Relaxed structures from a DFT study of the etch step *HfF2 + *O + HF(g) → *HfF2-F + *O-H (HF splitting its H-F bond; once the site has reacted with 2 HF) on bare monoclinic HfO2(-111)

They can include metastable forms and reference structures, such as a clean host or a free molecule. Learned potentials proposed many of the starting structures, and made any amorphous part.

A slab (FHHf36O72), relaxed in r2SCAN+rVV10 with the first 36 atoms held:
110
Lattice="11.8704 0 0 -4.9449 11.0328 0 0 0 22.5" pbc="T T F"
O 7.925 3.174 6
O 2.319 6.852 6
O -3.286 10.529 6
O 10.59 0.415 6.448
O 4.985 4.093 6.448
O -0.62 7.771 6.448
O 4.385 0.5 6.553
O -1.22 4.177 6.553
O 5.045 7.855 6.553
O 8.164 0.628 6.949
Hf 9.442 2.306 6.904
O 2.559 4.306 6.949
Hf 3.837 5.984 6.904
O -3.046 7.983 6.949
Hf -1.768 9.662 6.904
O 1.771 1.988 7.136
O 8.036 5.665 7.136
O 2.431 9.343 7.136
Hf 3.791 2.556 7.16
Hf -1.815 6.234 7.16
Hf 4.451 9.911 7.16
Hf 6.25 0.095 7.445
Hf 0.579 0.316 7.425
Hf 0.645 3.773 7.445
Hf 6.844 3.994 7.425
Hf 6.91 7.45 7.445
Hf 1.239 7.671 7.425
O 5.826 2.099 7.943
O 0.221 5.776 7.943
O 6.486 9.454 7.943
O -0.571 2.208 8.154
O 5.695 5.886 8.154
O 0.089 9.564 8.154
O 8.513 3.061 8.492
O 2.908 6.738 8.492
O -2.697 10.416 8.492
O 3.73 2.869 9.13
O -1.871 6.566 9.128
O 4.398 10.243 9.13
O 6.632 0.179 9.507
O 1.03 3.857 9.496
O 7.296 7.537 9.498
O 0.226 0.26 9.733
O 6.488 3.936 9.727
O 0.887 7.628 9.738
Hf 5.488 2.024 10.032
Hf -0.12 5.706 10.029
Hf 6.148 9.379 10.032
O -1.389 4.109 10.203
O 4.881 7.782 10.202
O 4.223 0.425 10.256
Hf -0.283 2.239 10.271
Hf 5.981 5.912 10.272
Hf 0.363 9.606 10.338
Hf 8.539 3.537 10.499
Hf 2.936 7.202 10.471
Hf -2.672 10.886 10.509
O 9.646 1.67 10.566
O 4.032 5.348 10.553
O -1.579 9.027 10.571
Hf 8.38 0.09 10.732
Hf 2.764 3.756 10.735
Hf -2.841 7.429 10.739
O 1.761 1.829 11.046
O 8.025 5.506 11.03
O 2.445 9.186 11.035
O 7.221 1.918 11.277
O 1.615 5.609 11.267
O -3.985 9.281 11.284
O 4.526 2.914 11.628
O -1.083 6.578 11.634
O 5.179 10.239 11.64
O -0.276 2.71 12.277
O 5.986 6.357 12.286
O 0.405 9.96 12.375
O 8.811 3.556 12.621
O 3.207 7.254 12.599
O -2.377 10.923 12.673
O 2.412 3.7 12.801
O -3.216 7.324 12.806
O 3.086 11.016 12.813
Hf 2.132 9.057 13.219
Hf 1.383 1.788 13.34
Hf 7.59 1.981 13.333
Hf 7.677 5.442 13.345
Hf 1.992 5.676 13.327
Hf -3.596 9.331 13.336
O 0.213 0.099 13.624
Hf 4.461 3.245 13.594
Hf -1.146 6.895 13.605
Hf 5.127 10.57 13.612
O 6.488 3.771 13.659
O 0.906 7.461 13.721
O 5.671 1.449 13.82
O 0.088 5.132 13.801
O 6.358 8.814 13.831
Hf -1.205 3.47 13.867
Hf 5.089 7.134 13.879
Hf -0.646 10.897 14.025
O -1.728 8.855 14.146
O 9.456 1.581 14.22
O 3.859 5.289 14.216
O 3.24 1.771 14.259
O -2.339 5.355 14.322
O 3.933 9.016 14.309
O 0.304 2.597 14.771
O 6.6 6.27 14.776
O 1.183 9.998 14.811
H 1.143 9.757 15.739
F -1.043 10.793 15.915

A slab (FHHf36O72), relaxed in r2SCAN+rVV10 with the first 36 atoms held:
110
Lattice="11.8704 0 0 -4.9449 11.0328 0 0 0 22.5" pbc="T T F"
O 7.925 3.174 6
O 2.319 6.852 6
O -3.286 10.529 6
O 10.59 0.415 6.448
O 4.985 4.093 6.448
O -0.62 7.771 6.448
O 4.385 0.5 6.553
O -1.22 4.177 6.553
O 5.045 7.855 6.553
O 8.164 0.628 6.949
Hf 9.442 2.306 6.904
O 2.559 4.306 6.949
Hf 3.837 5.984 6.904
O -3.046 7.983 6.949
Hf -1.768 9.662 6.904
O 1.771 1.988 7.136
O 8.036 5.665 7.136
O 2.431 9.343 7.136
Hf 3.791 2.556 7.16
Hf -1.815 6.234 7.16
Hf 4.451 9.911 7.16
Hf 6.25 0.095 7.445
Hf 0.579 0.316 7.425
Hf 0.645 3.773 7.445
Hf 6.844 3.994 7.425
Hf 6.91 7.45 7.445
Hf 1.239 7.671 7.425
O 5.826 2.099 7.943
O 0.221 5.776 7.943
O 6.486 9.454 7.943
O -0.571 2.208 8.154
O 5.695 5.886 8.154
O 0.089 9.564 8.154
O 8.513 3.061 8.492
O 2.908 6.738 8.492
O -2.697 10.416 8.492
O 3.729 2.908 9.136
O -1.869 6.563 9.133
O 4.404 10.256 9.128
O 6.633 0.184 9.497
O 1.042 3.857 9.505
O 7.299 7.53 9.497
O 0.233 0.269 9.74
O 6.499 3.953 9.729
O 0.878 7.611 9.736
Hf -0.106 5.689 10.035
Hf 6.148 9.38 10.031
Hf 5.457 2.046 10.066
O 4.207 0.426 10.186
O -1.391 4.108 10.186
O 4.871 7.793 10.188
Hf -0.269 2.252 10.277
Hf 5.966 5.921 10.274
Hf 0.376 9.604 10.264
Hf 8.547 3.519 10.474
Hf 2.921 7.221 10.482
Hf -2.671 10.896 10.504
O 9.656 1.671 10.579
O 4.038 5.37 10.589
O -1.57 9.022 10.57
Hf 8.368 0.08 10.729
Hf -2.827 7.443 10.731
Hf 2.816 3.737 10.81
O 2.415 9.205 11.013
O 1.765 1.842 11.076
O 8.027 5.505 11.054
O 7.237 1.925 11.263
O 1.62 5.587 11.298
O -3.997 9.262 11.278
O 5.172 10.226 11.649
O 4.513 2.882 11.661
O -1.101 6.547 11.651
O -0.247 2.756 12.283
O 6.026 6.43 12.297
O 0.389 10.08 12.269
O 8.841 3.591 12.603
O 3.209 7.299 12.583
O -2.395 10.895 12.606
O 8.025 0.008 12.817
O -3.195 7.344 12.831
O 2.463 3.696 12.937
Hf 7.743 5.393 13.212
Hf 7.588 2.009 13.309
Hf 1.981 5.709 13.345
Hf 2.039 9.171 13.328
Hf -3.616 9.347 13.331
Hf 1.424 1.776 13.352
O 6.505 3.817 13.539
O 0.207 0.105 13.61
Hf -1.154 6.907 13.619
O 0.858 7.487 13.594
Hf 5.122 10.592 13.611
O 5.699 1.458 13.796
Hf 4.957 7.202 13.791
Hf 4.47 3.214 13.871
Hf -1.173 3.466 13.882
O 0.078 5.17 13.895
O 6.36 8.797 13.891
Hf -0.55 10.834 13.867
O 9.471 1.602 14.195
O -1.75 8.939 14.22
O 3.241 1.587 14.333
O -2.372 5.359 14.317
O 3.821 5.486 14.255
O 3.915 9.05 14.298
O 0.321 2.578 14.778
O 0.975 9.957 14.766
O 6.528 6.194 14.854
H 6.22 5.465 15.413
F 4.924 3.473 15.737

A slab (FHHf36O72), relaxed in r2SCAN+rVV10 with the first 36 atoms held:
110
Lattice="11.8704 0 0 -4.9449 11.0328 0 0 0 22.5" pbc="T T F"
O 7.925 3.174 6
O 2.319 6.852 6
O -3.286 10.529 6
O 10.59 0.415 6.448
O 4.985 4.093 6.448
O -0.62 7.771 6.448
O 4.385 0.5 6.553
O -1.22 4.177 6.553
O 5.045 7.855 6.553
O 8.164 0.628 6.949
Hf 9.442 2.306 6.904
O 2.559 4.306 6.949
Hf 3.837 5.984 6.904
O -3.046 7.983 6.949
Hf -1.768 9.662 6.904
O 1.771 1.988 7.136
O 8.036 5.665 7.136
O 2.431 9.343 7.136
Hf 3.791 2.556 7.16
Hf -1.815 6.234 7.16
Hf 4.451 9.911 7.16
Hf 6.25 0.095 7.445
Hf 0.579 0.316 7.425
Hf 0.645 3.773 7.445
Hf 6.844 3.994 7.425
Hf 6.91 7.45 7.445
Hf 1.239 7.671 7.425
O 5.826 2.099 7.943
O 0.221 5.776 7.943
O 6.486 9.454 7.943
O -0.571 2.208 8.154
O 5.695 5.886 8.154
O 0.089 9.564 8.154
O 8.513 3.061 8.492
O 2.908 6.738 8.492
O -2.697 10.416 8.492
O 3.73 2.898 9.134
O -1.877 6.558 9.123
O 4.395 10.237 9.135
O 6.638 0.174 9.501
O 1.028 3.834 9.498
O 7.29 7.542 9.492
O 0.234 0.267 9.729
O 6.492 3.939 9.73
O 0.888 7.624 9.729
Hf 5.477 2.029 10.032
Hf -0.099 5.699 10.042
Hf 6.138 9.371 10.035
O 4.219 0.431 10.204
O 4.87 7.786 10.224
Hf -0.294 2.231 10.279
O -1.375 4.101 10.258
Hf 5.987 5.922 10.271
Hf 0.379 9.591 10.276
O 9.627 1.665 10.539
Hf 8.533 3.532 10.485
Hf 2.918 7.187 10.528
Hf -2.666 10.881 10.474
O 4.058 5.348 10.579
O -1.575 9.042 10.554
Hf 8.371 0.069 10.748
Hf -2.839 7.438 10.728
Hf 2.763 3.792 10.759
O 8.038 5.511 11.033
O 1.775 1.835 11.065
O 2.427 9.177 11.064
O 7.219 1.916 11.283
O 1.627 5.59 11.252
O -3.988 9.282 11.28
O 4.513 2.889 11.642
O -1.092 6.632 11.591
O 5.201 10.268 11.651
O -0.299 2.529 12.329
O 6.045 6.436 12.266
O 0.395 10.045 12.294
O 8.848 3.55 12.6
O -2.397 10.942 12.606
O 3.18 7.219 12.679
O -3.164 7.36 12.827
O 3.094 11.022 12.838
O 2.406 3.661 12.852
Hf 1.497 1.708 13.239
Hf 7.607 1.98 13.334
Hf 7.665 5.476 13.349
Hf -3.597 9.362 13.337
Hf 2.074 9.095 13.351
O -0.034 5.065 13.472
Hf 1.994 5.636 13.514
Hf 4.49 3.226 13.608
O 6.519 3.778 13.603
Hf -1.141 6.869 13.566
Hf 5.14 10.576 13.624
O 0.84 7.436 13.675
O 0.255 0.141 13.751
Hf -1.278 3.494 13.779
O 6.366 8.842 13.812
O 5.715 1.461 13.862
Hf 5.077 7.138 13.851
Hf -0.508 10.799 13.896
O 4.063 5.228 14.078
O 9.482 1.609 14.241
O -1.742 8.981 14.216
O 3.267 1.667 14.322
O -2.347 5.339 14.332
O 3.945 9.039 14.315
O 6.619 6.302 14.768
O 1.005 9.938 14.783
O 0.399 2.711 14.851
H 0.905 3.401 15.316
F 1.739 5.189 15.415

A slab (F2H2Hf36O72), relaxed in r2SCAN+rVV10 with the first 36 atoms held:
112
Lattice="11.8704 0 0 -4.9449 11.0328 0 0 0 22.5" pbc="T T F"
O 7.925 3.174 6
O 2.319 6.852 6
O -3.286 10.529 6
O 10.59 0.415 6.448
O 4.985 4.093 6.448
O -0.62 7.771 6.448
O 4.385 0.5 6.553
O -1.22 4.177 6.553
O 5.045 7.855 6.553
O 8.164 0.628 6.949
Hf 9.442 2.306 6.904
O 2.559 4.306 6.949
Hf 3.837 5.984 6.904
O -3.046 7.983 6.949
Hf -1.768 9.662 6.904
O 1.771 1.988 7.136
O 8.036 5.665 7.136
O 2.431 9.343 7.136
Hf 3.791 2.556 7.16
Hf -1.815 6.234 7.16
Hf 4.451 9.911 7.16
Hf 6.25 0.095 7.445
Hf 0.579 0.316 7.425
Hf 0.645 3.773 7.445
Hf 6.844 3.994 7.425
Hf 6.91 7.45 7.445
Hf 1.239 7.671 7.425
O 5.826 2.099 7.943
O 0.221 5.776 7.943
O 6.486 9.454 7.943
O -0.571 2.208 8.154
O 5.695 5.886 8.154
O 0.089 9.564 8.154
O 8.513 3.061 8.492
O 2.908 6.738 8.492
O -2.697 10.416 8.492
O 3.722 2.887 9.135
O -1.879 6.561 9.126
O 4.394 10.233 9.129
O 6.638 0.168 9.499
O 1.03 3.838 9.503
O 7.289 7.54 9.495
O 0.243 0.275 9.727
O 6.488 3.948 9.726
O 0.884 7.619 9.738
Hf 5.481 2.027 10.01
Hf -0.093 5.698 10.048
Hf 6.139 9.372 10.026
O 4.228 0.421 10.214
O -1.38 4.107 10.239
O 4.875 7.786 10.238
Hf -0.299 2.237 10.272
Hf 5.974 5.932 10.301
Hf 0.383 9.581 10.282
O 9.628 1.675 10.54
Hf 8.526 3.553 10.483
Hf 2.914 7.175 10.539
Hf -2.659 10.882 10.474
O 4.047 5.334 10.556
O -1.572 9.032 10.567
Hf 8.37 0.078 10.73
Hf -2.846 7.428 10.727
Hf 2.75 3.806 10.778
O 1.777 1.84 11.083
O 8.004 5.525 11.058
O 2.439 9.169 11.076
O 7.22 1.937 11.263
O 1.608 5.589 11.287
O -3.989 9.283 11.274
O 4.52 2.871 11.617
O -1.118 6.589 11.609
O 5.216 10.3 11.619
O -0.282 2.588 12.321
O 5.952 6.381 12.335
O 0.406 10.005 12.305
O 8.861 3.547 12.584
O 3.248 7.157 12.644
O -2.388 10.929 12.599
O 8.044 0.023 12.803
O -3.195 7.364 12.835
O 2.47 3.7 12.882
Hf 1.502 1.73 13.237
Hf 7.642 1.989 13.311
Hf -3.601 9.365 13.322
Hf 7.579 5.511 13.4
Hf 2.096 9.082 13.373
Hf 4.539 3.065 13.567
O -0.006 5.104 13.612
Hf -1.171 6.875 13.571
O 0.824 7.446 13.622
Hf 5.162 10.661 13.574
O 0.278 0.159 13.725
O 6.536 3.742 13.665
Hf 1.989 5.693 13.662
O 5.739 1.393 13.805
Hf -1.278 3.513 13.784
O 6.357 8.869 13.798
Hf 5.006 7.274 13.94
Hf -0.511 10.736 13.896
O 9.501 1.639 14.237
O -1.745 8.96 14.22
O 3.286 1.603 14.321
O 4.179 5.022 14.287
O -2.379 5.344 14.319
O 3.981 9.19 14.254
O 0.385 2.678 14.836
O 6.558 6.36 14.822
O 1.016 9.913 14.796
F 3.142 6.999 15.097
H 4.043 5.101 15.242
H 0.914 3.381 15.274
F 1.836 4.793 15.444

A slab (F2H2Hf36O72), relaxed in r2SCAN+rVV10 with the first 36 atoms held:
112
Lattice="11.8704 0 0 -4.9449 11.0328 0 0 0 22.5" pbc="T T F"
O 7.925 3.174 6
O 2.319 6.852 6
O -3.286 10.529 6
O 10.59 0.415 6.448
O 4.985 4.093 6.448
O -0.62 7.771 6.448
O 4.385 0.5 6.553
O -1.22 4.177 6.553
O 5.045 7.855 6.553
O 8.164 0.628 6.949
Hf 9.442 2.306 6.904
O 2.559 4.306 6.949
Hf 3.837 5.984 6.904
O -3.046 7.983 6.949
Hf -1.768 9.662 6.904
O 1.771 1.988 7.136
O 8.036 5.665 7.136
O 2.431 9.343 7.136
Hf 3.791 2.556 7.16
Hf -1.815 6.234 7.16
Hf 4.451 9.911 7.16
Hf 6.25 0.095 7.445
Hf 0.579 0.316 7.425
Hf 0.645 3.773 7.445
Hf 6.844 3.994 7.425
Hf 6.91 7.45 7.445
Hf 1.239 7.671 7.425
O 5.826 2.099 7.943
O 0.221 5.776 7.943
O 6.486 9.454 7.943
O -0.571 2.208 8.154
O 5.695 5.886 8.154
O 0.089 9.564 8.154
O 8.513 3.061 8.492
O 2.908 6.738 8.492
O -2.697 10.416 8.492
O 3.725 2.892 9.133
O -1.865 6.556 9.122
O 4.383 10.21 9.132
O 6.625 0.17 9.498
O 1.035 3.846 9.509
O 7.286 7.54 9.493
O 0.233 0.259 9.727
O 6.487 3.935 9.731
O 0.888 7.619 9.723
Hf 5.472 2.026 10.025
Hf -0.091 5.705 10.048
Hf 6.13 9.369 10.038
O 4.213 0.423 10.231
Hf -0.291 2.228 10.274
O -1.363 4.097 10.263
Hf 5.991 5.914 10.296
O 4.881 7.778 10.272
Hf 0.372 9.582 10.27
O 9.627 1.66 10.514
Hf 8.539 3.522 10.467
Hf 2.93 7.196 10.547
O -1.588 9.037 10.541
Hf -2.675 10.868 10.479
O 4.048 5.353 10.581
Hf 8.365 0.07 10.729
Hf -2.844 7.433 10.721
Hf 2.764 3.796 10.767
O 8.078 5.498 10.991
O 1.774 1.823 11.062
O 2.401 9.174 11.061
O 7.218 1.92 11.266
O 1.651 5.628 11.283
O -4.016 9.262 11.295
O 4.505 2.883 11.626
O -1.091 6.639 11.59
O 5.197 10.295 11.639
O -0.315 2.49 12.324
O 6.057 6.272 12.294
O 0.351 9.989 12.311
O 8.841 3.543 12.588
O -2.465 10.897 12.615
O 2.38 3.637 12.845
O -3.192 7.329 12.812
O 3.222 7.335 12.826
O 3.072 11.017 12.786
Hf 1.48 1.697 13.228
Hf 7.587 1.958 13.321
Hf 7.714 5.388 13.275
O -0.01 5.059 13.442
Hf 1.986 9.126 13.371
Hf -3.692 9.311 13.354
Hf 2.019 5.647 13.536
Hf 4.486 3.159 13.591
O 6.52 3.717 13.632
Hf -1.149 6.86 13.564
Hf 5.137 10.664 13.609
O 0.823 7.426 13.695
O 0.227 0.12 13.779
O 5.692 1.391 13.803
Hf -1.262 3.503 13.771
O 6.193 8.824 13.837
Hf -0.597 10.77 13.896
O 4.074 5.117 14.029
Hf 5.155 6.934 14.048
O 9.479 1.624 14.215
O -1.83 8.957 14.219
O 3.241 1.625 14.319
O -2.308 5.313 14.312
O 3.706 9.573 14.637
O 0.39 2.702 14.84
O 6.786 6.196 14.789
O 0.877 9.899 14.809
H 0.907 3.395 15.294
H 3.873 8.905 15.343
F 1.741 5.104 15.399
F 4.179 7.393 15.733

A slab (F2H2Hf36O72), relaxed in r2SCAN+rVV10 with the first 36 atoms held:
112
Lattice="11.8704 0 0 -4.9449 11.0328 0 0 0 25" pbc="T T F"
O 7.925 3.174 6
O 2.319 6.852 6
O -3.286 10.529 6
O 10.59 0.415 6.448
O 4.985 4.093 6.448
O -0.62 7.771 6.448
O 4.385 0.5 6.553
O -1.22 4.177 6.553
O 5.045 7.855 6.553
O 8.164 0.628 6.949
Hf 9.442 2.306 6.904
O 2.559 4.306 6.949
Hf 3.837 5.984 6.904
O -3.046 7.983 6.949
Hf -1.768 9.662 6.904
O 1.771 1.988 7.136
O 8.036 5.665 7.136
O 2.431 9.343 7.136
Hf 3.791 2.556 7.16
Hf -1.815 6.234 7.16
Hf 4.451 9.911 7.16
Hf 6.25 0.095 7.445
Hf 0.579 0.316 7.425
Hf 0.645 3.773 7.445
Hf 6.844 3.994 7.425
Hf 6.91 7.45 7.445
Hf 1.239 7.671 7.425
O 5.826 2.099 7.943
O 0.221 5.776 7.943
O 6.486 9.454 7.943
O -0.571 2.208 8.154
O 5.695 5.886 8.154
O 0.089 9.564 8.154
O 8.513 3.061 8.492
O 2.908 6.738 8.492
O -2.697 10.416 8.492
O 3.721 2.887 9.135
O -1.879 6.561 9.126
O 4.394 10.234 9.129
O 6.638 0.168 9.499
O 1.03 3.838 9.502
O 7.289 7.54 9.495
O 0.243 0.275 9.726
O 6.488 3.948 9.726
O 0.884 7.619 9.737
Hf 5.481 2.027 10.01
Hf -0.094 5.698 10.048
Hf 6.139 9.372 10.026
O 4.228 0.421 10.214
O -1.38 4.107 10.238
O 4.875 7.786 10.238
Hf -0.299 2.237 10.272
Hf 5.974 5.932 10.301
Hf 0.383 9.582 10.282
O 9.628 1.675 10.54
Hf 8.526 3.553 10.483
Hf 2.914 7.175 10.539
Hf -2.659 10.882 10.474
O 4.047 5.335 10.556
O -1.572 9.032 10.566
Hf 8.37 0.078 10.73
Hf -2.846 7.428 10.727
Hf 2.75 3.806 10.778
O 1.777 1.84 11.082
O 8.004 5.525 11.058
O 2.439 9.169 11.076
O 7.22 1.937 11.263
O 1.608 5.589 11.286
O -3.989 9.283 11.274
O 4.52 2.871 11.617
O -1.119 6.589 11.609
O 5.216 10.3 11.619
O -0.282 2.588 12.321
O 5.953 6.381 12.335
O 0.406 10.006 12.305
O 8.861 3.547 12.584
O 3.248 7.157 12.644
O -2.388 10.929 12.599
O 8.044 0.023 12.802
O -3.195 7.364 12.835
O 2.47 3.7 12.882
Hf 1.501 1.73 13.237
Hf 7.642 1.99 13.311
Hf -3.601 9.365 13.322
Hf 7.579 5.511 13.4
Hf 2.096 9.082 13.373
Hf 4.539 3.065 13.567
O -0.007 5.104 13.612
Hf -1.171 6.875 13.57
O 0.824 7.446 13.623
Hf 5.162 10.661 13.574
O 0.278 0.159 13.725
O 6.536 3.742 13.665
Hf 1.989 5.693 13.662
O 5.739 1.393 13.804
Hf -1.278 3.513 13.784
O 6.357 8.869 13.799
Hf 5.006 7.274 13.94
Hf -0.511 10.737 13.896
O 9.501 1.639 14.237
O -1.745 8.96 14.22
O 3.286 1.603 14.321
O 4.179 5.022 14.287
O -2.379 5.344 14.319
O 3.981 9.191 14.254
O 0.385 2.678 14.836
O 6.558 6.36 14.822
O 1.016 9.912 14.796
F 3.142 6.999 15.097
H 4.045 5.102 15.242
H 0.914 3.381 15.274
F 1.835 4.794 15.444

A slab (F3H3Hf36O72), relaxed in r2SCAN+rVV10 with the first 36 atoms held:
114
Lattice="11.8704 0 0 -4.9449 11.0328 0 0 0 25" pbc="T T F"
O 7.925 3.174 6
O 2.319 6.852 6
O -3.286 10.529 6
O 10.59 0.415 6.448
O 4.985 4.093 6.448
O -0.62 7.771 6.448
O 4.385 0.5 6.553
O -1.22 4.177 6.553
O 5.045 7.855 6.553
O 8.164 0.628 6.949
Hf 9.442 2.306 6.904
O 2.559 4.306 6.949
Hf 3.837 5.984 6.904
O -3.046 7.983 6.949
Hf -1.768 9.662 6.904
O 1.771 1.988 7.136
O 8.036 5.665 7.136
O 2.431 9.343 7.136
Hf 3.791 2.556 7.16
Hf -1.815 6.234 7.16
Hf 4.451 9.911 7.16
Hf 6.25 0.095 7.445
Hf 0.579 0.316 7.425
Hf 0.645 3.773 7.445
Hf 6.844 3.994 7.425
Hf 6.91 7.45 7.445
Hf 1.239 7.671 7.425
O 5.826 2.099 7.943
O 0.221 5.776 7.943
O 6.486 9.454 7.943
O -0.571 2.208 8.154
O 5.695 5.886 8.154
O 0.089 9.564 8.154
O 8.513 3.061 8.492
O 2.908 6.738 8.492
O -2.697 10.416 8.492
O 3.73 2.895 9.129
O -1.873 6.57 9.124
O 4.394 10.225 9.131
O 6.643 0.164 9.499
O 1.027 3.843 9.504
O 7.29 7.544 9.5
O 0.236 0.269 9.723
O 6.486 3.947 9.732
O 0.896 7.622 9.735
Hf 5.484 2.023 10.02
Hf 6.147 9.374 10.03
Hf -0.117 5.712 10.06
O 4.22 0.426 10.176
O -1.382 4.101 10.237
Hf -0.3 2.238 10.269
Hf 5.987 5.936 10.313
O 4.875 7.787 10.252
Hf 0.382 9.583 10.278
O 9.625 1.671 10.529
Hf 8.522 3.547 10.476
Hf 2.932 7.175 10.531
Hf -2.658 10.881 10.464
O 4.047 5.338 10.564
O -1.564 9.039 10.571
Hf 8.375 0.082 10.728
Hf 2.763 3.789 10.743
Hf -2.826 7.427 10.748
O 8.027 5.524 11.037
O 1.771 1.835 11.054
O 2.452 9.156 11.082
O 7.21 1.933 11.266
O 1.628 5.6 11.271
O -3.985 9.284 11.28
O 4.505 2.854 11.63
O -1.125 6.579 11.619
O 5.215 10.294 11.632
O -0.289 2.569 12.321
O 5.964 6.354 12.327
O 0.422 10.097 12.274
O 8.839 3.53 12.573
O -2.381 10.95 12.584
O 8.04 0.042 12.794
O 2.434 3.681 12.833
O 3.267 7.148 12.77
O -3.174 7.377 12.852
Hf 1.504 1.72 13.205
Hf 7.614 1.993 13.322
Hf 7.612 5.483 13.344
Hf 2.092 9.103 13.32
Hf -3.586 9.384 13.323
O 0.831 7.466 13.419
O -0.006 5.077 13.544
Hf 1.947 5.665 13.469
Hf 4.515 3.092 13.598
Hf 5.145 10.68 13.588
O 0.275 0.177 13.698
O 6.497 3.756 13.654
Hf -1.173 6.899 13.659
Hf -1.298 3.52 13.769
O 5.724 1.418 13.868
O 6.386 8.927 13.877
Hf -0.507 10.754 13.891
Hf 5.121 7.337 14.011
O 9.481 1.646 14.244
O -1.747 9.007 14.21
O 3.955 9.2 14.236
O 3.26 1.618 14.326
O -2.371 5.292 14.278
O 3.87 4.919 14.419
O 0.38 2.674 14.834
O 6.687 6.351 14.779
O 1.003 9.883 14.766
H 4.048 5.365 15.273
H 0.851 3.162 15.517
F 1.609 5.795 15.512
H 0.488 6.377 15.733
F -0.465 6.797 15.736
F 4.203 6.993 15.728

A slab (F3H3Hf36O72), relaxed in r2SCAN+rVV10 with the first 36 atoms held:
114
Lattice="11.8704 0 0 -4.9449 11.0328 0 0 0 25" pbc="T T F"
O 7.925 3.174 6
O 2.319 6.852 6
O -3.286 10.529 6
O 10.59 0.415 6.448
O 4.985 4.093 6.448
O -0.62 7.771 6.448
O 4.385 0.5 6.553
O -1.22 4.177 6.553
O 5.045 7.855 6.553
O 8.164 0.628 6.949
Hf 9.442 2.306 6.904
O 2.559 4.306 6.949
Hf 3.837 5.984 6.904
O -3.046 7.983 6.949
Hf -1.768 9.662 6.904
O 1.771 1.988 7.136
O 8.036 5.665 7.136
O 2.431 9.343 7.136
Hf 3.791 2.556 7.16
Hf -1.815 6.234 7.16
Hf 4.451 9.911 7.16
Hf 6.25 0.095 7.445
Hf 0.579 0.316 7.425
Hf 0.645 3.773 7.445
Hf 6.844 3.994 7.425
Hf 6.91 7.45 7.445
Hf 1.239 7.671 7.425
O 5.826 2.099 7.943
O 0.221 5.776 7.943
O 6.486 9.454 7.943
O -0.571 2.208 8.154
O 5.695 5.886 8.154
O 0.089 9.564 8.154
O 8.513 3.061 8.492
O 2.908 6.738 8.492
O -2.697 10.416 8.492
O 3.723 2.902 9.143
O -1.869 6.561 9.13
O 4.401 10.258 9.123
O 6.632 0.182 9.497
O 1.043 3.852 9.511
O 7.295 7.538 9.49
O 0.241 0.277 9.729
O 6.485 3.95 9.728
O 0.882 7.611 9.746
Hf 5.468 2.037 10.027
Hf 6.138 9.373 10.024
Hf -0.087 5.693 10.053
O 4.218 0.42 10.197
O -1.384 4.107 10.206
O 4.863 7.794 10.189
Hf -0.296 2.247 10.269
Hf 5.976 5.938 10.288
Hf 0.381 9.589 10.275
Hf 8.528 3.554 10.482
Hf 2.914 7.193 10.525
Hf -2.663 10.876 10.471
O 9.639 1.68 10.561
O 4.05 5.348 10.588
O -1.568 9.017 10.572
Hf 8.366 0.087 10.723
Hf -2.846 7.417 10.729
Hf 2.77 3.8 10.809
O 2.435 9.192 11.042
O 1.773 1.838 11.08
O 8.007 5.518 11.054
O 7.22 1.943 11.265
O 1.614 5.585 11.337
O -3.995 9.271 11.265
O -1.122 6.537 11.631
O 5.2 10.28 11.621
O 4.509 2.853 11.657
O -0.262 2.681 12.307
O 6.025 6.51 12.279
O 0.416 10.041 12.288
O 8.862 3.561 12.582
O 3.241 7.235 12.609
O -2.39 10.9 12.571
O 8.045 0.036 12.802
O -3.181 7.372 12.836
O 2.462 3.687 12.926
Hf 1.504 1.723 13.217
Hf 7.635 2.007 13.311
Hf -3.597 9.365 13.308
Hf 7.575 5.523 13.385
Hf 2.097 9.111 13.351
O 0.83 7.464 13.542
Hf 2.025 5.727 13.617
Hf -1.16 6.89 13.584
Hf 5.157 10.681 13.57
O 0.262 0.176 13.661
Hf 4.525 3.053 13.657
O 6.535 3.755 13.674
O 5.744 1.396 13.832
Hf -1.277 3.528 13.79
O 0.04 5.134 13.805
O 6.37 8.907 13.826
Hf 5.015 7.331 13.867
Hf -0.516 10.732 13.888
O 4.239 5.175 13.975
O 9.508 1.661 14.227
O -1.737 8.956 14.22
O 3.258 1.52 14.277
O -2.388 5.352 14.3
O 3.979 9.202 14.257
O 0.357 2.624 14.841
O 6.511 6.359 14.794
O 1.011 9.898 14.787
H 4.477 5.186 14.916
F 3.067 6.964 15.057
H 0.886 3.292 15.311
F 2.069 4.613 15.487
H 3.13 4 15.807
F 4.066 3.517 15.867
